Relaxed structures: I4/mmm TiGa3(001) on I-42d MgGeP2(001)

5 cells of TiGa3(001) on 2 of MgGeP2(001), with [2-10] along [110]; the film is strained by −3.1% and −3.1% in the plane and +1.8% along its normal. The learned potential PET-MAD placed the film on the substrate, for up to three pairs of terminations. DFT then relaxed up to 6 Å on each side of the interface, with the rest of the substrate held and the rest of the film rigid, and the same atoms of each slab alone.

The interface (45 Ga, 14 Ge, 14 Mg, 28 P and 15 Ti atoms), relaxed in r2SCAN+rVV10:
116
Lattice="5.7457 5.7457 0 -5.7457 5.7457 0 0 0 44.8" pbc="T T F"
P -3.961 5.027 6.914
P 1.785 5.027 6.914
Mg 2.581 3.058 8.205
Mg 2.581 8.804 8.205
Ge -5.311 5.415 8.557
Ge 0.434 5.415 8.557
P -1.265 4.212 9.593
P -1.265 9.957 9.593
P 1.267 1.48 9.697
P 1.267 7.225 9.697
Mg -2.804 5.753 10.941
Mg 2.942 5.753 10.941
Ge -0.015 2.866 11.055
Ge -0.015 8.612 11.055
P 1.465 4.161 12.306
P 1.465 9.907 12.306
P -1.438 1.596 12.355
P -1.438 7.342 12.355
Mg 0 0 13.655
Ge -2.873 2.873 13.655
Ge 2.873 2.873 13.655
Mg 0 5.746 13.655
P -1.61 4.309 14.979
P 4.136 4.309 14.979
P -4.136 7.182 14.979
P 1.61 7.182 14.979
Mg 0 2.873 16.302
Ge -2.873 5.746 16.302
Ge 2.873 5.746 16.302
Mg 0 8.619 16.302
P -4.309 4.483 17.626
P 1.436 4.483 17.626
P -1.436 7.009 17.626
P 4.309 7.009 17.626
Ge 0 0 18.949
Mg -2.873 2.873 18.949
Mg 2.873 2.873 18.949
Ge 0 5.746 18.949
P 1.282 1.441 20.237
P -1.273 4.317 20.29
P 1.269 7.187 20.254
P -1.24 10.044 20.316
Ge 0.022 2.851 21.568
Mg -2.914 5.765 21.613
Mg 2.842 5.759 21.578
Ge 0.061 8.602 21.642
P -1.459 1.641 22.875
P 1.373 4.193 22.923
P -1.475 7.385 22.934
P 1.461 9.892 23.009
Mg 5.464 5.574 24.168
Ge 2.884 3.008 24.272
Mg -0.278 5.582 24.311
Ge -2.551 3.111 24.368
P -4.033 6.862 25.145
P 1.855 6.94 25.238
Ga -1.14 9.655 26.405
Ga -0.107 1.78 26.584
Ga -2.238 6.234 26.558
Ga 1.117 4.984 26.781
Ti 2.341 2.785 26.954
Ti -1.255 3.982 26.964
Ti -4.654 5.19 26.952
Ti 3.427 6.223 27.007
Ti 0.01 7.355 26.98
Ga 2.223 8.626 26.952
Ga -1.747 2.265 29.147
Ga 0.542 3.378 29.128
Ga 2.87 4.511 29.124
Ga -0.601 5.672 29.131
Ga 5.137 5.703 29.098
Ga -4.038 6.844 29.07
Ga 1.703 6.813 29.129
Ga -1.727 7.969 29.11
Ga 0.523 9.15 29.13
Ga -2.899 4.568 29.169
Ti -0.02 1.664 31.345
Ga 2.277 2.817 31.317
Ga -4.62 5.119 31.323
Ga 3.427 6.261 31.336
Ga -0.03 7.414 31.337
Ga -1.171 3.966 31.362
Ti 1.129 5.117 31.359
Ti -2.327 6.265 31.359
Ti 2.273 8.562 31.359
Ti -1.172 9.715 31.358
Ga -1.748 2.243 33.574
Ga 0.55 3.393 33.573
Ga -2.898 4.542 33.573
Ga 2.848 4.542 33.574
Ga -0.599 5.691 33.574
Ga 5.146 5.691 33.573
Ga -4.046 6.84 33.574
Ga 1.699 6.84 33.573
Ga -1.749 7.99 33.573
Ga 0.55 9.138 33.574
Ti 2.272 2.812 35.71
Ti -1.176 3.961 35.71
Ti -4.623 5.111 35.71
Ti 3.421 6.26 35.71
Ti -0.027 7.409 35.71
Ga -0.026 1.663 35.868
Ga 1.123 5.11 35.868
Ga -2.325 6.259 35.868
Ga 2.272 8.558 35.868
Ga -1.175 9.707 35.868
Ga -1.751 2.244 38.015
Ga 0.545 3.392 38.018
Ga -2.903 4.541 38.018
Ga 2.846 4.542 38.015
Ga -0.602 5.691 38.015
Ga 5.141 5.69 38.018
Ga -4.049 6.84 38.015
Ga 1.694 6.839 38.018
Ga -1.754 7.988 38.018
Ga 0.548 9.138 38.015

The strained slab of I4/mmm TiGa3(001) alone (45 Ga and 15 Ti atoms), relaxed in r2SCAN+rVV10:
60
Lattice="5.7457 5.7457 0 -5.7457 5.7457 0 0 0 25.6" pbc="T T F"
Ga 0.017 1.684 7.141
Ga 1.161 5.138 7.139
Ga -2.287 6.283 7.139
Ga 2.311 8.578 7.138
Ga -1.136 9.733 7.127
Ti 2.314 2.84 7.59
Ti -1.137 3.983 7.591
Ti -4.583 5.129 7.59
Ti 3.463 6.283 7.59
Ti 0.01 7.437 7.59
Ga -1.71 2.261 9.675
Ga 0.588 3.411 9.673
Ga -2.859 4.56 9.675
Ga 2.886 4.56 9.675
Ga -0.562 5.709 9.671
Ga 5.185 5.709 9.673
Ga -4.008 6.858 9.672
Ga 1.737 6.858 9.673
Ga -1.711 8.009 9.675
Ga 0.588 9.156 9.677
Ga 2.311 2.835 11.874
Ga -1.136 3.985 11.872
Ga -4.584 5.134 11.874
Ga 3.461 6.283 11.874
Ga 0.013 7.431 11.873
Ti -1.136 9.73 11.95
Ti 0.013 1.686 11.95
Ti 1.162 5.134 11.95
Ti -2.286 6.283 11.95
Ti 2.311 8.581 11.951
Ga -1.71 2.262 14.155
Ga 0.588 3.412 14.154
Ga -2.859 4.561 14.154
Ga 2.887 4.561 14.155
Ga -0.561 5.71 14.155
Ga 5.185 5.71 14.154
Ga -4.008 6.859 14.155
Ga 1.737 6.859 14.154
Ga -1.71 8.008 14.154
Ga 0.589 9.157 14.155
Ti 2.31 2.831 16.29
Ti -1.138 3.98 16.29
Ti -4.585 5.13 16.29
Ti 3.459 6.279 16.29
Ti 0.012 7.428 16.29
Ga 0.012 1.682 16.448
Ga 1.161 5.129 16.448
Ga -2.286 6.278 16.448
Ga 2.31 8.577 16.448
Ga -1.137 9.726 16.448
Ga -1.712 2.262 18.595
Ga 0.583 3.411 18.599
Ga -2.864 4.56 18.599
Ga 2.884 4.561 18.595
Ga -0.563 5.71 18.595
Ga 5.18 5.709 18.599
Ga -4.011 6.859 18.595
Ga 1.732 6.858 18.599
Ga -1.715 8.007 18.599
Ga 0.586 9.157 18.595

The interface (45 Ga, 14 Ge, 14 Mg, 28 P and 15 Ti atoms), relaxed in r2SCAN+rVV10:
116
Lattice="5.7457 5.7457 0 -5.7457 5.7457 0 0 0 44.8" pbc="T T F"
P -3.961 5.027 6.503
P 1.785 5.027 6.503
Mg 2.581 3.058 7.794
Mg 2.581 8.804 7.794
Ge -5.311 5.415 8.146
Ge 0.434 5.415 8.146
P -1.265 4.212 9.182
P -1.265 9.957 9.182
P 1.267 1.48 9.286
P 1.267 7.225 9.286
Mg -2.804 5.753 10.53
Mg 2.942 5.753 10.53
Ge -0.015 2.866 10.644
Ge -0.015 8.612 10.644
P -1.438 1.596 11.944
P 1.465 4.161 11.895
P -1.438 7.342 11.944
P 1.465 9.907 11.895
Mg 0 0 13.244
Ge -2.873 2.873 13.244
Ge 2.873 2.873 13.244
Mg 0 5.746 13.244
P -1.61 4.309 14.568
P 4.136 4.309 14.568
P -4.136 7.182 14.568
P 1.61 7.182 14.568
Mg 0 2.873 15.891
Ge -2.873 5.746 15.891
Ge 2.873 5.746 15.891
Mg 0 8.619 15.891
P -4.309 4.483 17.215
P 1.436 4.483 17.215
P -1.436 7.009 17.215
P 4.309 7.009 17.215
Ge 0 0 18.538
Mg -2.873 2.873 18.538
Mg 2.873 2.873 18.538
Ge 0 5.746 18.538
P 1.274 1.456 19.849
P 1.254 7.228 19.84
P -1.264 4.318 19.896
P -1.283 10.066 19.856
Mg 2.914 5.852 21.139
Ge 0.05 2.894 21.209
Mg -2.871 5.801 21.206
Ge -0.008 8.641 21.187
P 1.473 4.28 22.461
P 1.357 9.996 22.516
P -1.391 1.638 22.556
P -1.415 7.391 22.565
Ge -2.835 3.046 23.734
Ge 3.043 3.166 23.795
Mg 0.058 5.772 23.925
Mg 0.05 0.099 24.045
P 1.839 7.152 25.056
P -3.998 7.486 25.086
Ga -1.777 4.283 25.541
Ga -1.587 9.866 25.9
Ga 0.148 2.782 26.6
Ga 0.449 8.322 26.672
Ga -0.371 5.799 26.925
Ga 3.259 7.319 26.935
Ga 1.954 4.657 27.047
Ga 5.511 5.93 26.97
Ga -2.728 6.96 26.954
Ga -3.711 4.552 27.11
Ga 2.501 2.953 29.017
Ga 1.337 6.444 28.988
Ti -0.982 7.521 29.007
Ga -0.948 1.895 29.099
Ti 0.234 4.136 29.131
Ga -2.085 5.184 29.091
Ti 3.617 5.31 29.078
Ti -4.424 6.375 29.122
Ga 0.114 9.838 29.072
Ti 2.43 8.696 29.215
Ga 0.764 2.409 31.304
Ga -3.856 4.694 31.336
Ga 1.913 4.711 31.307
Ga 5.339 5.845 31.304
Ga -0.39 5.851 31.322
Ga -2.695 6.982 31.293
Ga 3.043 7.019 31.32
Ga 0.727 8.146 31.32
Ga -1.569 9.292 31.331
Ga -1.542 3.57 31.353
Ti -0.976 1.824 33.492
Ti 2.472 2.973 33.492
Ti -2.125 5.271 33.492
Ti 1.322 6.42 33.492
Ti 0.173 9.868 33.492
Ga 0.173 4.123 33.642
Ga 3.62 5.272 33.642
Ga -4.424 6.421 33.642
Ga -0.976 7.57 33.642
Ga 2.471 8.719 33.642
Ga 0.752 2.4 35.769
Ga -1.549 3.55 35.769
Ga -3.845 4.698 35.769
Ga 1.898 4.699 35.769
Ga -0.397 5.847 35.769
Ga 5.345 5.848 35.769
Ga -2.699 6.998 35.769
Ga 3.05 6.997 35.769
Ga 0.749 8.147 35.769
Ga -1.547 9.295 35.769
Ti 0.166 4.119 37.908
Ti 3.614 5.269 37.908
Ti -4.43 6.418 37.908
Ti -0.983 7.567 37.908
Ti 2.465 8.716 37.908
Ga -0.983 1.824 38.411
Ga 2.464 2.973 38.411
Ga -2.132 5.272 38.411
Ga 1.315 6.421 38.411
Ga 0.166 9.868 38.411

The strained slab of I4/mmm TiGa3(001) alone (45 Ga and 15 Ti atoms), relaxed in r2SCAN+rVV10:
60
Lattice="5.7457 5.7457 0 -5.7457 5.7457 0 0 0 25.6" pbc="T T F"
Ga 0.809 2.548 6.964
Ga -1.489 3.697 6.963
Ga -3.788 4.846 6.964
Ga 1.958 4.846 6.963
Ga -0.34 5.995 6.964
Ga 5.406 5.995 6.963
Ga -2.639 7.145 6.963
Ga 3.107 7.145 6.964
Ga 0.809 8.294 6.963
Ga -1.49 9.443 6.964
Ga -0.915 1.973 9.135
Ga 2.533 3.122 9.135
Ga -2.064 5.421 9.135
Ga 1.384 6.57 9.135
Ga 0.234 10.017 9.135
Ti 0.234 4.271 9.27
Ti 3.682 5.421 9.27
Ti -4.362 6.57 9.27
Ti -0.915 7.719 9.27
Ti 2.533 8.868 9.27
Ga 0.809 2.548 11.456
Ga -1.49 3.697 11.456
Ga -3.788 4.846 11.456
Ga 1.958 4.846 11.456
Ga -0.34 5.995 11.456
Ga 5.405 5.995 11.456
Ga -2.639 7.144 11.456
Ga 3.107 7.144 11.456
Ga 0.809 8.293 11.456
Ga -1.489 9.443 11.456
Ti -0.915 1.972 13.629
Ti 2.533 3.122 13.629
Ti -2.064 5.42 13.629
Ti 1.383 6.569 13.629
Ti 0.234 10.017 13.629
Ga 0.234 4.271 13.779
Ga 3.681 5.42 13.779
Ga -4.363 6.57 13.779
Ga -0.915 7.719 13.779
Ga 2.532 8.868 13.779
Ga 0.813 2.549 15.906
Ga -1.489 3.699 15.905
Ga -3.784 4.847 15.906
Ga 1.959 4.848 15.905
Ga -0.336 5.996 15.906
Ga 5.406 5.997 15.905
Ga -2.638 7.146 15.905
Ga 3.111 7.145 15.906
Ga 0.81 8.296 15.905
Ga -1.486 9.444 15.906
Ti 0.227 4.268 18.045
Ti 3.675 5.417 18.045
Ti -4.369 6.566 18.045
Ti -0.922 7.716 18.045
Ti 2.526 8.865 18.045
Ga -0.922 1.973 18.548
Ga 2.525 3.122 18.548
Ga -2.072 5.42 18.548
Ga 1.376 6.57 18.548
Ga 0.227 10.017 18.548
